Relaxed surfaces of La3P2N (Pnma)

Miller indices refer to the conventional cell with roughly a = 11.8 Å, b = 4.1 Å, c = 12.4 Å. A slab's termination, or an adsorbate's site, needn't be the most stable one. Unless it was free, the lattice is the bulk crystal's, which may come from another functional.

A (013) slab (48 La, 16 N and 32 P atoms), relaxed in r2SCAN:
96
Lattice="11.6893 0 0 0 17.8917 0 0 0 26.9043" pbc="T T F"
N 9.022 7.448 7.959
N 8.512 16.394 7.959
La 8.88 5.118 8.433
La 8.654 14.064 8.433
P 7.886 2.117 8.482
La 11.03 8.405 8.507
P 9.648 11.063 8.482
La 6.504 17.351 8.507
P 0.189 5.52 8.671
La 7.558 8.73 8.701
P 5.656 14.466 8.671
La 9.976 17.675 8.701
La 1.51 2.918 9.044
La 4.334 11.864 9.044
La 5.271 3.428 9.516
P 5.823 6.435 9.467
La 0.574 12.374 9.516
P 0.021 15.381 9.467
P 3.711 0.65 9.628
P 2.134 9.595 9.628
La 2.812 6.427 9.692
La 3.033 15.373 9.692
N 3.077 4.104 9.96
N 2.768 13.05 9.96
N 8.895 4.771 10.747
N 8.639 13.717 10.747
P 9.578 8.279 11.328
P 7.956 17.225 11.328
La 8.708 2.359 11.4
La 8.826 11.305 11.4
P 0.084 2.552 11.535
La 10.962 5.53 11.535
P 5.761 11.498 11.535
La 6.572 14.476 11.535
La 7.396 5.989 11.865
La 10.138 14.934 11.865
La 4.343 8.933 11.959
La 1.502 17.879 11.959
La 5.088 0.438 12.347
La 0.757 9.384 12.347
P 5.857 3.452 12.417
P 11.677 12.398 12.417
La 2.82 3.479 12.547
La 3.025 12.425 12.547
P 2.144 6.6 12.586
P 3.7 15.546 12.586
N 3.014 1.157 13.111
N 2.831 10.103 13.111
N 8.858 1.847 13.793
N 8.676 10.793 13.793
P 9.545 5.351 14.318
P 7.989 14.296 14.318
La 8.869 8.471 14.357
La 8.665 17.417 14.357
P 5.832 8.498 14.488
P 0.012 17.444 14.488
La 10.932 2.567 14.557
La 6.602 11.512 14.557
La 7.346 3.017 14.945
La 10.188 11.963 14.945
La 4.293 5.962 15.04
La 1.552 14.907 15.04
P 5.928 0.452 15.369
La 0.728 6.42 15.369
P 11.606 9.398 15.369
La 5.117 15.366 15.369
La 2.863 0.645 15.504
La 2.981 9.591 15.504
P 2.111 3.671 15.577
P 3.733 12.617 15.577
N 2.794 7.179 16.157
N 3.051 16.125 16.157
N 8.613 7.846 16.944
N 8.921 16.792 16.944
La 8.877 5.523 17.212
La 8.657 14.469 17.212
P 9.555 2.355 17.276
P 7.979 11.301 17.276
P 5.866 5.515 17.437
La 6.419 8.523 17.389
P 11.668 14.461 17.437
La 11.115 17.468 17.389
La 7.355 0.087 17.861
La 10.179 9.032 17.861
La 4.131 3.221 18.203
P 11.5 6.43 18.233
La 1.714 12.166 18.203
P 6.034 15.376 18.233
P 2.041 0.887 18.423
La 0.659 3.545 18.397
P 3.804 9.833 18.423
La 5.185 12.491 18.397
La 2.809 6.832 18.472
La 3.035 15.778 18.472
N 2.667 4.502 18.945
N 3.178 13.448 18.945

A (001) slab (12 La, 4 N and 8 P atoms), relaxed in r2SCAN:
24
Lattice="4.2092 0 0 0 11.6893 0 0 0 28.5362" pbc="T T F"
P 3.157 3.58 8.309
La 1.052 1.59 8.933
La 1.052 4.915 9.781
La 3.157 8.706 10.439
P 3.157 11.634 10.461
N 1.052 2.898 10.808
N 1.052 8.8 11.425
La 3.157 2.719 11.883
P 3.157 5.855 11.941
La 1.052 11.004 12.528
La 1.052 7.392 13.267
P 3.157 9.62 14.245
P 1.052 2.069 14.291
La 3.157 4.298 15.27
La 3.157 0.686 16.008
P 1.052 5.834 16.595
La 1.052 8.971 16.653
N 3.157 2.89 17.112
N 3.157 8.791 17.728
P 1.052 0.055 18.075
La 1.052 2.984 18.097
La 3.157 6.775 18.756
La 3.157 10.1 19.604
P 1.052 8.11 20.227

A (012) slab (36 La, 12 N and 24 P atoms), relaxed in r2SCAN:
72
Lattice="11.6893 0 0 0 15.216 0 0 0 27.3919" pbc="T T F"
N 8.597 13.318 8.015
La 6.449 14.038 8.382
La 10.09 14.573 8.751
La 8.757 11.066 9.056
P 5.718 11.394 9.099
P 3.88 0.007 9.401
N 8.894 4.768 9.738
P 9.665 8.263 9.668
P 0.002 12.524 9.818
La 4.318 8.949 10.042
La 3.045 12.538 10.031
La 10.966 5.653 10.081
La 7.486 6.192 10.311
La 0.588 9.593 10.508
La 8.653 2.641 10.703
P 0.006 2.816 10.692
N 2.808 10.29 10.78
P 7.933 14.831 10.945
P 2.061 6.919 11.016
La 1.479 0.406 11.348
N 8.664 11.209 11.376
P 5.761 4.059 11.512
La 2.742 3.893 11.578
La 5.106 0.925 11.798
La 6.567 12.059 11.939
La 10.158 12.564 12.343
N 2.983 1.711 12.385
P 5.801 9.116 12.507
La 8.862 9.006 12.562
P 3.724 13.276 12.828
P 9.568 6.017 12.938
N 8.803 2.503 13.013
P 0.025 10.251 13.342
La 4.405 6.632 13.418
La 3.09 10.214 13.375
La 10.913 3.347 13.604
La 0.776 7.212 13.788
La 8.6 0.344 14.017
P 11.664 0.308 14.05
La 7.285 3.927 13.974
N 2.886 8.056 14.379
P 2.121 4.541 14.454
P 7.965 12.499 14.563
La 2.827 1.552 14.83
P 5.889 1.442 14.885
N 8.706 8.847 15.007
La 1.531 13.21 15.049
La 5.123 13.716 15.453
La 6.583 9.634 15.594
La 8.948 6.665 15.814
P 5.929 6.499 15.88
La 10.21 10.153 16.044
N 3.025 14.566 16.016
P 9.628 3.639 16.376
P 3.757 10.944 16.447
N 8.882 0.268 16.612
P 11.683 7.742 16.7
La 3.036 7.918 16.689
La 11.102 0.965 16.884
La 4.204 4.366 17.081
La 7.371 1.61 17.35
La 0.723 4.906 17.311
La 8.644 13.237 17.361
P 11.687 13.251 17.574
P 2.024 2.295 17.724
N 2.796 5.791 17.654
P 7.809 10.552 17.991
P 5.971 14.381 18.293
La 2.932 14.708 18.336
La 1.6 11.201 18.641
La 5.24 11.736 19.01
N 3.093 12.457 19.377

A (100) slab (12 La, 4 N and 8 P atoms), relaxed in r2SCAN:
24
Lattice="4.2092 0 0 0 12.6751 0 0 0 27.3702" pbc="T T F"
N 3.157 3.553 8.003
La 1.052 2.319 8.119
P 3.157 0.132 9.006
La 3.157 5.224 9.303
La 1.052 11.066 9.983
P 3.157 8.813 10.679
P 1.052 3.964 10.803
La 3.157 1.716 11.595
La 1.052 7.405 12.174
P 1.052 12.524 12.728
La 3.157 10.294 13.419
N 3.157 2.706 13.717
N 1.052 9.044 13.653
La 1.052 3.956 13.951
P 3.157 6.186 14.642
La 3.157 1.067 15.196
La 1.052 8.053 15.775
P 3.157 10.301 16.567
P 1.052 2.475 16.691
La 3.157 4.729 17.387
La 1.052 11.562 18.068
P 1.052 6.469 18.364
La 3.157 8.657 19.251
N 1.052 9.89 19.367
